Relaxed structures from a DFT study of these cases:
- a single W adatom on bare monoclinic HfO2(-111)
- a 2-atom W cluster on bare monoclinic HfO2(-111)
- a 3-atom W cluster on bare monoclinic HfO2(-111)
- a 4-atom W cluster on bare monoclinic HfO2(-111)
- a 5-atom W cluster on bare monoclinic HfO2(-111)
- a 6-atom W cluster on bare monoclinic HfO2(-111)

They can include metastable forms and reference structures, such as a clean host or a free molecule. Learned potentials proposed many of the starting structures, and made any amorphous part.

A slab (Hf36O72W3), relaxed in r2SCAN+rVV10 with the first 36 atoms held:
111
Lattice="11.8704 0 0 -4.9449 11.0328 0 0 0 27.3" pbc="T T F"
O 7.924 3.174 2
O 2.319 6.852 2
O -3.286 10.529 2
O 10.59 0.416 2.448
O 4.985 4.093 2.448
O -0.62 7.771 2.448
O 4.385 0.5 2.553
O -1.22 4.177 2.553
O 5.045 7.855 2.553
O 8.164 0.628 2.949
Hf 9.442 2.306 2.904
O 2.559 4.306 2.949
Hf 3.837 5.984 2.904
O -3.046 7.983 2.949
Hf -1.768 9.662 2.904
O 1.771 1.988 3.136
O 8.036 5.665 3.136
O 2.431 9.343 3.136
Hf 3.79 2.556 3.16
Hf -1.815 6.234 3.16
Hf 4.451 9.911 3.16
Hf 6.25 0.095 3.445
Hf 0.579 0.316 3.425
Hf 0.645 3.772 3.445
Hf 6.844 3.994 3.425
Hf 6.91 7.45 3.445
Hf 1.239 7.671 3.425
O 5.826 2.098 3.943
O 0.221 5.776 3.943
O 6.486 9.454 3.943
O -0.571 2.208 4.154
O 5.695 5.886 4.154
O 0.09 9.564 4.154
O 8.513 3.06 4.492
O 2.908 6.738 4.492
O -2.697 10.416 4.492
O 3.725 2.895 5.121
O -1.861 6.571 5.131
O 4.391 10.25 5.135
O 6.634 0.148 5.505
O 1.034 3.869 5.498
O 7.298 7.534 5.493
O 0.224 0.263 5.734
O 6.486 3.954 5.728
O 0.902 7.628 5.727
Hf -0.113 5.697 6.033
Hf 6.139 9.382 6.03
Hf 5.491 2.029 6.054
O 4.226 0.417 6.247
O -1.389 4.115 6.19
O 4.874 7.784 6.185
Hf -0.281 2.254 6.28
Hf 5.976 5.921 6.276
Hf 0.375 9.589 6.284
Hf 8.53 3.514 6.49
Hf 2.938 7.222 6.494
O -1.584 9.028 6.534
Hf -2.682 10.894 6.485
O 9.663 1.671 6.581
O 4.041 5.37 6.604
Hf 2.775 3.754 6.746
Hf -2.83 7.446 6.721
Hf 8.371 0.103 6.756
O 1.752 1.838 7.047
O 8.036 5.514 7.024
O 2.421 9.193 7.103
O 7.245 1.927 7.228
O 1.624 5.625 7.294
O -4.005 9.258 7.28
O 4.459 2.885 7.591
O -1.055 6.602 7.643
O 5.182 10.217 7.656
O -0.247 2.772 8.283
O 6.059 6.468 8.299
O 0.337 9.871 8.341
O 8.881 3.637 8.611
O 3.249 7.275 8.643
O -2.414 10.874 8.581
O -3.159 7.346 8.82
O 3.091 11.029 8.834
O 2.415 3.69 8.86
Hf 7.796 5.418 9.229
Hf 1.348 1.785 9.343
O 6.386 3.836 9.314
Hf 2.018 5.704 9.347
Hf 2.117 9.162 9.349
Hf -3.63 9.319 9.333
Hf 7.673 2.024 9.423
O 5.559 1.389 9.468
O 0.224 0.071 9.626
Hf 4.388 3.158 9.623
Hf -1.09 6.931 9.613
Hf 5.133 10.569 9.62
O 0.116 5.184 9.814
O 0.941 7.527 9.81
Hf -0.672 10.803 9.789
Hf -1.2 3.498 9.896
Hf 5.08 7.09 9.879
O 6.392 8.742 9.956
O 9.679 1.548 10.053
O 3.864 5.31 10.245
O -1.752 8.965 10.249
O 3.196 1.592 10.295
O -2.279 5.439 10.314
O 3.934 9.022 10.351
O 0.335 2.625 10.786
O 6.565 5.953 10.839
O 1.067 10.309 10.878
W 6.283 1.276 11.55
W 6.589 3.857 11.5
W 7.905 2.502 12.785

A slab (Hf36O72W3, net moment 2 μB), relaxed in r2SCAN+rVV10 with the first 36 atoms held:
111
Lattice="11.8704 0 0 -4.9449 11.0328 0 0 0 27.3" pbc="T T F"
O 7.924 3.174 2
O 2.319 6.852 2
O -3.286 10.529 2
O 10.59 0.416 2.448
O 4.985 4.093 2.448
O -0.62 7.771 2.448
O 4.385 0.5 2.553
O -1.22 4.177 2.553
O 5.045 7.855 2.553
O 8.164 0.628 2.949
Hf 9.442 2.306 2.904
O 2.559 4.306 2.949
Hf 3.837 5.984 2.904
O -3.046 7.983 2.949
Hf -1.768 9.662 2.904
O 1.771 1.988 3.136
O 8.036 5.665 3.136
O 2.431 9.343 3.136
Hf 3.79 2.556 3.16
Hf -1.815 6.234 3.16
Hf 4.451 9.911 3.16
Hf 6.25 0.095 3.445
Hf 0.579 0.316 3.425
Hf 0.645 3.772 3.445
Hf 6.844 3.994 3.425
Hf 6.91 7.45 3.445
Hf 1.239 7.671 3.425
O 5.826 2.098 3.943
O 0.221 5.776 3.943
O 6.486 9.454 3.943
O -0.571 2.208 4.154
O 5.695 5.886 4.154
O 0.09 9.564 4.154
O 8.513 3.06 4.492
O 2.908 6.738 4.492
O -2.697 10.416 4.492
O 3.735 2.894 5.125
O -1.888 6.564 5.125
O 4.398 10.249 5.137
O 6.643 0.173 5.51
O 1.026 3.827 5.494
O 7.294 7.53 5.495
O 0.233 0.274 5.732
O 6.51 3.954 5.73
O 0.877 7.632 5.724
Hf 5.474 2.037 6.045
Hf -0.098 5.698 6.04
Hf 6.137 9.376 6.032
O 4.213 0.422 6.181
O -1.379 4.1 6.234
O 4.874 7.794 6.231
Hf -0.287 2.249 6.278
Hf 5.983 5.931 6.291
Hf 0.376 9.595 6.273
Hf 8.542 3.531 6.49
Hf 2.905 7.186 6.508
Hf -2.667 10.89 6.474
O 9.641 1.673 6.575
O 4.067 5.365 6.562
O -1.577 9.03 6.573
Hf 8.369 0.079 6.744
Hf -2.844 7.437 6.729
Hf 2.797 3.807 6.751
O 1.749 1.846 7.074
O 8.021 5.501 7.094
O 2.433 9.178 7.07
O 1.627 5.605 7.202
O 7.237 1.943 7.287
O -4.006 9.271 7.28
O 4.533 2.864 7.625
O -1.147 6.566 7.605
O 5.208 10.267 7.659
O 6.039 6.435 8.31
O 0.409 10.081 8.281
O -0.295 2.646 8.36
O 8.858 3.594 8.646
O 3.254 7.184 8.649
O -2.405 10.909 8.568
O 8.052 0.036 8.826
O 2.515 3.712 8.801
O -3.209 7.365 8.857
Hf 1.477 1.752 9.228
Hf 7.622 2 9.341
Hf 7.651 5.432 9.308
Hf 2.049 9.111 9.341
Hf -3.604 9.379 9.325
O 0.794 7.495 9.452
O -0.018 5.16 9.649
Hf 1.988 5.689 9.56
Hf -1.174 6.908 9.566
Hf 5.145 10.672 9.613
O 0.251 0.198 9.71
Hf 4.46 3.064 9.705
O 6.525 3.757 9.681
O 5.733 1.393 9.841
Hf 4.974 7.37 9.791
Hf -1.192 3.53 9.888
O 6.388 8.903 9.928
Hf -0.53 10.758 9.886
O -1.755 8.971 10.218
O 3.208 1.491 10.305
O 9.522 1.642 10.27
O 3.931 9.165 10.273
O -2.396 5.364 10.351
O 0.983 9.887 10.793
O 0.67 2.912 10.864
O 6.379 6.192 10.878
W 4.792 5.15 11.534
W 2.355 3.81 11.754
O 4.276 3.309 11.972
W 2.707 6.087 12.195

A slab (Hf36O72W3, net moment 2 μB), relaxed in PBEsol with the first 36 atoms held:
111
Lattice="11.8704 0 0 -4.9449 11.0328 0 0 0 27.3" pbc="T T F"
O 7.924 3.174 2
O 2.319 6.852 2
O -3.286 10.529 2
O 10.59 0.416 2.448
O 4.985 4.093 2.448
O -0.62 7.771 2.448
O 4.385 0.5 2.553
O -1.22 4.177 2.553
O 5.045 7.855 2.553
O 8.164 0.628 2.949
Hf 9.442 2.306 2.904
O 2.559 4.306 2.949
Hf 3.837 5.984 2.904
O -3.046 7.983 2.949
Hf -1.768 9.662 2.904
O 1.771 1.988 3.136
O 8.036 5.665 3.136
O 2.431 9.343 3.136
Hf 3.79 2.556 3.16
Hf -1.815 6.234 3.16
Hf 4.451 9.911 3.16
Hf 6.25 0.095 3.445
Hf 0.579 0.316 3.425
Hf 0.645 3.772 3.445
Hf 6.844 3.994 3.425
Hf 6.91 7.45 3.445
Hf 1.239 7.671 3.425
O 5.826 2.098 3.943
O 0.221 5.776 3.943
O 6.486 9.454 3.943
O -0.571 2.208 4.154
O 5.695 5.886 4.154
O 0.09 9.564 4.154
O 8.513 3.06 4.492
O 2.908 6.738 4.492
O -2.697 10.416 4.492
O 3.721 2.876 5.129
O -1.867 6.564 5.133
O 4.388 10.252 5.125
O 6.633 0.158 5.499
O 1.03 3.855 5.493
O 7.294 7.538 5.5
O 0.238 0.271 5.732
O 6.484 3.946 5.72
O 0.887 7.613 5.723
Hf 5.506 2.014 6.036
Hf -0.128 5.688 6.028
Hf 6.129 9.386 6.026
O 4.23 0.415 6.245
O -1.401 4.112 6.222
O 4.871 7.772 6.188
Hf -0.277 2.255 6.288
Hf 5.978 5.918 6.269
Hf 0.375 9.592 6.272
Hf 8.506 3.515 6.506
Hf 2.932 7.197 6.472
Hf -2.672 10.88 6.492
O 9.67 1.692 6.578
O 4.026 5.347 6.568
O -1.572 9.022 6.56
Hf 2.759 3.747 6.746
Hf -2.842 7.433 6.737
Hf 8.387 0.124 6.768
O 8.017 5.519 7.037
O 2.4 9.179 7.049
O 1.774 1.81 7.081
O 7.24 1.929 7.233
O 1.61 5.59 7.284
O -3.98 9.288 7.279
O 4.488 2.905 7.604
O -1.065 6.58 7.65
O 5.148 10.208 7.605
O -0.113 2.861 8.265
O 5.995 6.366 8.292
O 0.347 9.931 8.347
O 3.205 7.249 8.592
O -2.355 10.93 8.644
O 8.777 3.638 8.66
O -3.168 7.37 8.817
O 3.045 10.977 8.818
O 2.431 3.675 8.865
Hf 2.131 9.07 9.22
Hf 1.374 1.752 9.335
Hf 7.661 5.438 9.325
Hf 2.011 5.689 9.328
Hf -3.583 9.343 9.328
O 9.826 1.55 9.505
Hf 7.633 1.991 9.528
O 0.259 0.058 9.645
O 5.6 1.43 9.596
Hf 4.451 3.194 9.569
O 6.425 3.782 9.583
Hf -1.122 6.964 9.608
Hf 5.129 10.432 9.635
Hf -1.269 3.658 9.746
O 0.905 7.505 9.73
O 6.378 8.752 9.821
O 0.126 5.189 9.903
Hf 5.081 7.067 9.904
Hf -0.533 10.85 9.863
O 3.853 5.291 10.229
O 3.22 1.669 10.347
O -2.324 5.465 10.284
O -1.705 8.966 10.258
O 3.878 8.893 10.376
O 6.592 6.215 10.799
O 0.058 2.44 10.867
O 1.249 10.162 10.851
W 10.11 1.524 11.462
W 2.931 10.964 11.765
W 8.021 2.147 12.314

A slab (Hf36O72W3, net moment 2 μB), relaxed in rev-vdW-DF2 with the first 36 atoms held:
111
Lattice="11.8704 0 0 -4.9449 11.0328 0 0 0 27.3" pbc="T T F"
O 7.924 3.174 2
O 2.319 6.852 2
O -3.286 10.529 2
O 10.59 0.416 2.448
O 4.985 4.093 2.448
O -0.62 7.771 2.448
O 4.385 0.5 2.553
O -1.22 4.177 2.553
O 5.045 7.855 2.553
O 8.164 0.628 2.949
Hf 9.442 2.306 2.904
O 2.559 4.306 2.949
Hf 3.837 5.984 2.904
O -3.046 7.983 2.949
Hf -1.768 9.662 2.904
O 1.771 1.988 3.136
O 8.036 5.665 3.136
O 2.431 9.343 3.136
Hf 3.79 2.556 3.16
Hf -1.815 6.234 3.16
Hf 4.451 9.911 3.16
Hf 6.25 0.095 3.445
Hf 0.579 0.316 3.425
Hf 0.645 3.772 3.445
Hf 6.844 3.994 3.425
Hf 6.91 7.45 3.445
Hf 1.239 7.671 3.425
O 5.826 2.098 3.943
O 0.221 5.776 3.943
O 6.486 9.454 3.943
O -0.571 2.208 4.154
O 5.695 5.886 4.154
O 0.09 9.564 4.154
O 8.513 3.06 4.492
O 2.908 6.738 4.492
O -2.697 10.416 4.492
O 3.717 2.877 5.144
O -1.871 6.565 5.148
O 4.385 10.256 5.14
O 6.638 0.16 5.513
O 1.034 3.857 5.507
O 7.299 7.54 5.514
O 6.481 3.945 5.741
O 0.884 7.611 5.745
O 0.233 0.268 5.753
Hf 6.13 9.389 6.048
Hf 5.505 2.017 6.057
Hf -0.127 5.691 6.05
O -1.404 4.111 6.241
O 4.869 7.772 6.207
O 4.229 0.415 6.267
Hf -0.277 2.255 6.313
Hf 5.978 5.919 6.294
Hf 0.374 9.593 6.296
Hf 8.505 3.511 6.528
Hf 2.929 7.192 6.493
Hf -2.675 10.875 6.513
O 9.669 1.685 6.608
O 4.024 5.342 6.588
O -1.575 9.016 6.579
Hf 8.383 0.113 6.798
Hf 2.758 3.738 6.774
Hf -2.843 7.424 6.766
O 1.775 1.808 7.107
O 8.017 5.516 7.067
O 2.401 9.178 7.079
O 7.233 1.924 7.273
O 1.603 5.584 7.325
O -3.988 9.283 7.319
O 4.494 2.902 7.645
O 5.15 10.195 7.65
O -1.06 6.57 7.697
O -0.124 2.852 8.306
O 5.986 6.359 8.338
O 0.336 9.912 8.391
O 3.208 7.245 8.627
O 8.778 3.635 8.699
O -2.35 10.927 8.68
O 2.429 3.666 8.911
O -3.169 7.364 8.862
O 3.044 10.972 8.868
Hf 2.127 9.066 9.273
Hf 1.37 1.752 9.394
Hf 7.659 5.438 9.379
Hf 2.008 5.682 9.383
Hf -3.588 9.338 9.381
O 5.599 1.418 9.638
O 9.822 1.544 9.587
Hf 7.631 1.983 9.58
Hf 4.448 3.186 9.626
O 6.422 3.779 9.64
O 0.252 0.057 9.692
Hf -1.126 6.957 9.671
Hf 5.121 10.433 9.693
Hf -1.273 3.644 9.811
O 0.905 7.5 9.798
O 6.374 8.747 9.883
Hf -0.541 10.838 9.926
O 0.125 5.177 9.964
Hf 5.072 7.063 9.968
O 3.845 5.286 10.305
O -1.716 8.963 10.336
O 3.217 1.658 10.427
O -2.331 5.457 10.363
O 3.871 8.884 10.446
O 0.071 2.437 10.938
O 6.597 6.216 10.869
O 1.243 10.152 10.919
W 10.101 1.526 11.573
W 2.911 10.971 11.882
W 7.996 2.175 12.394

A slab (Hf36O72W3), relaxed in PBEsol with the first 36 atoms held:
111
Lattice="11.8704 0 0 -4.9449 11.0328 0 0 0 27.3" pbc="T T F"
O 7.924 3.174 2
O 2.319 6.852 2
O -3.286 10.529 2
O 10.59 0.416 2.448
O 4.985 4.093 2.448
O -0.62 7.771 2.448
O 4.385 0.5 2.553
O -1.22 4.177 2.553
O 5.045 7.855 2.553
O 8.164 0.628 2.949
Hf 9.442 2.306 2.904
O 2.559 4.306 2.949
Hf 3.837 5.984 2.904
O -3.046 7.983 2.949
Hf -1.768 9.662 2.904
O 1.771 1.988 3.136
O 8.036 5.665 3.136
O 2.431 9.343 3.136
Hf 3.79 2.556 3.16
Hf -1.815 6.234 3.16
Hf 4.451 9.911 3.16
Hf 6.25 0.095 3.445
Hf 0.579 0.316 3.425
Hf 0.645 3.772 3.445
Hf 6.844 3.994 3.425
Hf 6.91 7.45 3.445
Hf 1.239 7.671 3.425
O 5.826 2.098 3.943
O 0.221 5.776 3.943
O 6.486 9.454 3.943
O -0.571 2.208 4.154
O 5.695 5.886 4.154
O 0.09 9.564 4.154
O 8.513 3.06 4.492
O 2.908 6.738 4.492
O -2.697 10.416 4.492
O 3.724 2.893 5.119
O -1.862 6.569 5.131
O 4.389 10.246 5.136
O 6.631 0.149 5.505
O 1.032 3.87 5.495
O 7.295 7.536 5.492
O 0.225 0.26 5.73
O 6.487 3.951 5.723
O 0.904 7.627 5.724
Hf 5.487 2.024 6.048
Hf -0.117 5.691 6.026
Hf 6.135 9.378 6.025
O 4.221 0.413 6.245
O -1.391 4.112 6.189
O 4.871 7.781 6.187
Hf -0.279 2.255 6.275
Hf 5.978 5.922 6.273
Hf 0.376 9.591 6.284
Hf 8.523 3.511 6.488
Hf 2.933 7.216 6.492
O -1.584 9.028 6.538
Hf -2.687 10.89 6.485
O 9.664 1.67 6.576
O 4.041 5.371 6.602
Hf 2.776 3.755 6.748
Hf -2.83 7.446 6.725
Hf 8.373 0.108 6.759
O 1.746 1.836 7.046
O 8.031 5.514 7.021
O 2.416 9.191 7.106
O 7.245 1.925 7.228
O 1.624 5.622 7.29
O -4.005 9.253 7.28
O 4.455 2.881 7.583
O -1.059 6.598 7.638
O 5.182 10.221 7.651
O -0.251 2.771 8.279
O 6.059 6.466 8.298
O 0.337 9.879 8.342
O 8.881 3.634 8.601
O 3.246 7.275 8.642
O -2.425 10.876 8.585
O -3.163 7.338 8.822
O 3.092 11.029 8.833
O 2.409 3.688 8.858
Hf 7.796 5.405 9.223
Hf 1.341 1.778 9.336
O 6.373 3.829 9.288
Hf 2.016 5.703 9.342
Hf 2.118 9.155 9.333
Hf -3.633 9.315 9.331
Hf 7.67 2.033 9.424
O 5.556 1.38 9.456
O 0.215 0.065 9.628
Hf 4.381 3.154 9.618
Hf -1.094 6.925 9.605
Hf 5.126 10.565 9.616
O 0.115 5.185 9.823
O 0.936 7.525 9.8
Hf -0.683 10.802 9.791
Hf -1.203 3.493 9.889
Hf 5.077 7.082 9.874
O 6.389 8.739 9.96
O 9.668 1.551 10.065
O 3.858 5.31 10.241
O -1.754 8.959 10.241
O 3.192 1.591 10.286
O -2.279 5.427 10.307
O 3.934 9.017 10.339
O 0.328 2.616 10.779
O 6.558 5.932 10.841
O 1.079 10.303 10.881
W 6.245 1.238 11.515
W 6.576 3.855 11.46
W 7.771 2.484 12.817

A slab (Hf36O72W3), relaxed in rev-vdW-DF2 with the first 36 atoms held:
111
Lattice="11.8704 0 0 -4.9449 11.0328 0 0 0 27.3" pbc="T T F"
O 7.924 3.174 2
O 2.319 6.852 2
O -3.286 10.529 2
O 10.59 0.416 2.448
O 4.985 4.093 2.448
O -0.62 7.771 2.448
O 4.385 0.5 2.553
O -1.22 4.177 2.553
O 5.045 7.855 2.553
O 8.164 0.628 2.949
Hf 9.442 2.306 2.904
O 2.559 4.306 2.949
Hf 3.837 5.984 2.904
O -3.046 7.983 2.949
Hf -1.768 9.662 2.904
O 1.771 1.988 3.136
O 8.036 5.665 3.136
O 2.431 9.343 3.136
Hf 3.79 2.556 3.16
Hf -1.815 6.234 3.16
Hf 4.451 9.911 3.16
Hf 6.25 0.095 3.445
Hf 0.579 0.316 3.425
Hf 0.645 3.772 3.445
Hf 6.844 3.994 3.425
Hf 6.91 7.45 3.445
Hf 1.239 7.671 3.425
O 5.826 2.098 3.943
O 0.221 5.776 3.943
O 6.486 9.454 3.943
O -0.571 2.208 4.154
O 5.695 5.886 4.154
O 0.09 9.564 4.154
O 8.513 3.06 4.492
O 2.908 6.738 4.492
O -2.697 10.416 4.492
O 3.721 2.895 5.135
O -1.867 6.568 5.145
O 4.385 10.249 5.15
O 6.637 0.151 5.518
O 1.036 3.871 5.511
O 7.3 7.537 5.506
O 6.484 3.95 5.744
O 0.899 7.623 5.744
O 0.222 0.26 5.752
Hf -0.116 5.695 6.049
Hf 6.136 9.382 6.046
Hf 5.488 2.026 6.069
O -1.394 4.111 6.213
O 4.868 7.781 6.205
O 4.22 0.412 6.265
Hf -0.279 2.256 6.303
Hf 5.977 5.923 6.297
Hf 0.376 9.591 6.306
Hf 8.521 3.505 6.51
Hf 2.93 7.212 6.514
Hf -2.689 10.885 6.507
O 9.661 1.664 6.6
O 4.04 5.365 6.624
O -1.585 9.022 6.553
Hf 8.368 0.096 6.789
Hf 2.774 3.746 6.777
Hf -2.832 7.438 6.752
O 1.747 1.834 7.076
O 8.03 5.51 7.054
O 2.416 9.188 7.132
O 7.236 1.919 7.269
O 1.617 5.616 7.331
O -4.012 9.249 7.318
O 4.458 2.872 7.627
O -1.054 6.593 7.682
O 5.183 10.208 7.696
O -0.257 2.76 8.326
O 6.047 6.46 8.341
O 0.328 9.861 8.381
O 8.882 3.63 8.644
O -2.414 10.872 8.618
O 3.246 7.272 8.68
O 2.412 3.68 8.904
O -3.164 7.334 8.864
O 3.088 11.021 8.881
Hf 7.788 5.405 9.275
Hf 1.344 1.778 9.395
O 6.368 3.828 9.356
Hf 2.013 5.698 9.396
Hf 2.113 9.15 9.396
Hf -3.634 9.311 9.383
O 5.559 1.374 9.526
Hf 7.663 2.023 9.48
O 0.217 0.065 9.685
Hf 4.385 3.15 9.677
Hf -1.099 6.92 9.665
Hf 5.125 10.558 9.674
O 0.108 5.173 9.868
Hf 5.073 7.078 9.94
O 0.933 7.518 9.873
Hf -0.68 10.791 9.851
Hf -1.21 3.486 9.952
O 6.388 8.734 10.019
O 9.666 1.542 10.135
O 3.849 5.305 10.317
O -1.764 8.955 10.317
O 3.192 1.581 10.367
O -2.291 5.426 10.386
O 3.927 9.008 10.419
O 0.335 2.618 10.85
O 6.564 5.94 10.906
O 1.073 10.286 10.942
W 6.28 1.24 11.623
W 6.616 3.841 11.562
W 7.855 2.473 12.904

A slab (Hf36O72W4), relaxed in r2SCAN+rVV10 with the first 36 atoms held:
112
Lattice="11.8704 0 0 -4.9449 11.0328 0 0 0 27.3" pbc="T T F"
O 7.924 3.174 2
O 2.319 6.852 2
O -3.286 10.529 2
O 10.59 0.416 2.448
O 4.985 4.093 2.448
O -0.62 7.771 2.448
O 4.385 0.5 2.553
O -1.22 4.177 2.553
O 5.045 7.855 2.553
O 8.164 0.628 2.949
Hf 9.442 2.306 2.904
O 2.559 4.306 2.949
Hf 3.837 5.984 2.904
O -3.046 7.983 2.949
Hf -1.768 9.662 2.904
O 1.771 1.988 3.136
O 8.036 5.665 3.136
O 2.431 9.343 3.136
Hf 3.79 2.556 3.16
Hf -1.815 6.234 3.16
Hf 4.451 9.911 3.16
Hf 6.25 0.095 3.445
Hf 0.579 0.316 3.425
Hf 0.645 3.772 3.445
Hf 6.844 3.994 3.425
Hf 6.91 7.45 3.445
Hf 1.239 7.671 3.425
O 5.826 2.098 3.943
O 0.221 5.776 3.943
O 6.486 9.454 3.943
O -0.571 2.208 4.154
O 5.695 5.886 4.154
O 0.09 9.564 4.154
O 8.513 3.06 4.492
O 2.908 6.738 4.492
O -2.697 10.416 4.492
O 3.748 2.891 5.135
O -1.898 6.551 5.11
O 4.39 10.228 5.139
O 6.646 0.18 5.509
O 1.024 3.815 5.501
O 7.278 7.542 5.487
O 0.234 0.265 5.732
O 6.499 3.936 5.733
O 0.892 7.636 5.718
Hf 5.494 2.029 6.038
Hf 6.14 9.379 6.031
Hf -0.12 5.702 6.051
O 4.223 0.435 6.185
Hf -0.287 2.232 6.296
O -1.378 4.095 6.269
Hf 5.987 5.917 6.289
O 4.894 7.779 6.28
Hf 0.372 9.592 6.272
O 9.615 1.68 6.54
Hf 8.538 3.543 6.503
Hf 2.931 7.179 6.507
Hf -2.658 10.891 6.47
O 4.063 5.334 6.551
O -1.579 9.062 6.551
Hf 8.378 0.086 6.744
Hf 2.78 3.771 6.739
Hf -2.846 7.438 6.708
O 8.009 5.524 7.044
O 1.789 1.834 7.051
O 2.441 9.172 7.063
O 1.656 5.597 7.168
O 7.232 1.939 7.308
O -3.992 9.274 7.276
O -1.12 6.7 7.518
O 5.206 10.296 7.642
O 4.547 2.872 7.667
O -0.306 2.414 8.349
O 0.435 10.119 8.281
O 5.95 6.275 8.354
O -2.394 10.92 8.606
O 8.826 3.625 8.685
O 3.192 7.169 8.676
O 2.457 3.637 8.825
O -3.221 7.31 8.841
O 3.091 11.027 8.835
O -0.146 5.016 9.055
Hf 1.481 1.69 9.249
Hf 2.136 9.1 9.274
Hf -3.629 9.349 9.318
Hf 7.621 1.995 9.36
Hf 7.598 5.466 9.396
Hf 1.821 5.595 9.376
O 0.768 7.518 9.431
Hf -1.216 6.929 9.538
Hf 4.475 3.151 9.647
Hf 5.148 10.598 9.613
O 6.483 3.752 9.719
O 0.27 0.08 9.793
O 6.328 8.793 9.751
O 5.739 1.401 9.91
Hf -1.202 3.494 9.856
Hf 5.008 7.16 9.924
Hf -0.504 10.748 9.891
O 9.481 1.59 10.238
O -1.761 8.965 10.165
O 3.296 1.603 10.321
O 3.948 9.076 10.298
O 3.928 5.182 10.383
O -2.289 5.378 10.534
O 0.501 2.655 10.816
O 6.574 6.306 10.829
O 0.957 9.706 10.805
W 0.985 7.035 11.608
W 0.919 4.244 11.983
W 2.827 5.619 12.123
W -0.894 5.685 12.198

A slab (Hf36O72W4), relaxed in r2SCAN+rVV10 with the first 36 atoms held:
112
Lattice="11.8704 0 0 -4.9449 11.0328 0 0 0 27.3" pbc="T T F"
O 7.924 3.174 2
O 2.319 6.852 2
O -3.286 10.529 2
O 10.59 0.416 2.448
O 4.985 4.093 2.448
O -0.62 7.771 2.448
O 4.385 0.5 2.553
O -1.22 4.177 2.553
O 5.045 7.855 2.553
O 8.164 0.628 2.949
Hf 9.442 2.306 2.904
O 2.559 4.306 2.949
Hf 3.837 5.984 2.904
O -3.046 7.983 2.949
Hf -1.768 9.662 2.904
O 1.771 1.988 3.136
O 8.036 5.665 3.136
O 2.431 9.343 3.136
Hf 3.79 2.556 3.16
Hf -1.815 6.234 3.16
Hf 4.451 9.911 3.16
Hf 6.25 0.095 3.445
Hf 0.579 0.316 3.425
Hf 0.645 3.772 3.445
Hf 6.844 3.994 3.425
Hf 6.91 7.45 3.445
Hf 1.239 7.671 3.425
O 5.826 2.098 3.943
O 0.221 5.776 3.943
O 6.486 9.454 3.943
O -0.571 2.208 4.154
O 5.695 5.886 4.154
O 0.09 9.564 4.154
O 8.513 3.06 4.492
O 2.908 6.738 4.492
O -2.697 10.416 4.492
O 3.722 2.903 5.135
O -1.858 6.565 5.128
O 4.394 10.257 5.134
O 6.63 0.145 5.502
O 1.044 3.862 5.508
O 7.298 7.533 5.49
O 0.228 0.272 5.734
O 6.487 3.958 5.724
O 0.902 7.623 5.736
Hf -0.099 5.689 6.032
Hf 6.139 9.383 6.029
Hf 5.465 2.04 6.071
O 4.213 0.419 6.222
O -1.386 4.115 6.193
O 4.871 7.788 6.179
Hf -0.278 2.26 6.287
Hf 5.97 5.92 6.267
Hf 0.377 9.595 6.272
Hf 8.534 3.516 6.474
Hf 2.938 7.22 6.499
O -1.582 9.029 6.53
Hf -2.683 10.901 6.486
O 9.66 1.668 6.579
O 4.043 5.367 6.599
Hf 8.371 0.096 6.745
Hf -2.825 7.452 6.705
Hf 2.811 3.735 6.803
O 8.037 5.512 7.022
O 1.739 1.844 7.081
O 2.423 9.201 7.095
O 7.237 1.927 7.199
O 1.627 5.605 7.304
O -4.012 9.259 7.269
O -1.06 6.594 7.636
O 4.483 2.863 7.661
O 5.185 10.217 7.66
O -0.299 2.747 8.309
O 6.045 6.455 8.289
O 0.353 9.954 8.311
O 8.871 3.597 8.606
O 3.247 7.272 8.626
O -2.416 10.847 8.564
O 8.075 0.031 8.847
O -3.166 7.363 8.801
O 2.433 3.696 8.926
Hf 7.779 5.45 9.202
Hf 2.018 5.714 9.35
Hf 2.095 9.166 9.349
Hf -3.634 9.329 9.32
Hf 1.336 1.795 9.352
Hf 7.637 2.05 9.358
O 6.399 3.838 9.454
O 0.214 0.083 9.645
O 5.643 1.393 9.649
Hf -1.102 6.948 9.596
Hf 5.137 10.532 9.635
O 0.921 7.527 9.736
Hf 4.399 3.185 9.848
O 0.103 5.201 9.844
Hf -0.677 10.781 9.804
Hf -1.194 3.556 9.923
Hf 5.075 7.088 9.884
O 6.372 8.767 9.926
O -1.757 8.963 10.24
O 3.172 1.542 10.254
O 9.649 1.539 10.33
O 3.843 5.371 10.274
O -2.303 5.452 10.277
O 3.926 9.011 10.34
O 0.335 2.657 10.798
O 6.622 6.048 10.809
O 1.01 10.143 10.838
W 6.829 3.968 11.61
W 6.272 1.113 11.693
W 8.389 2.101 11.961
W 5.175 2.9 12.782
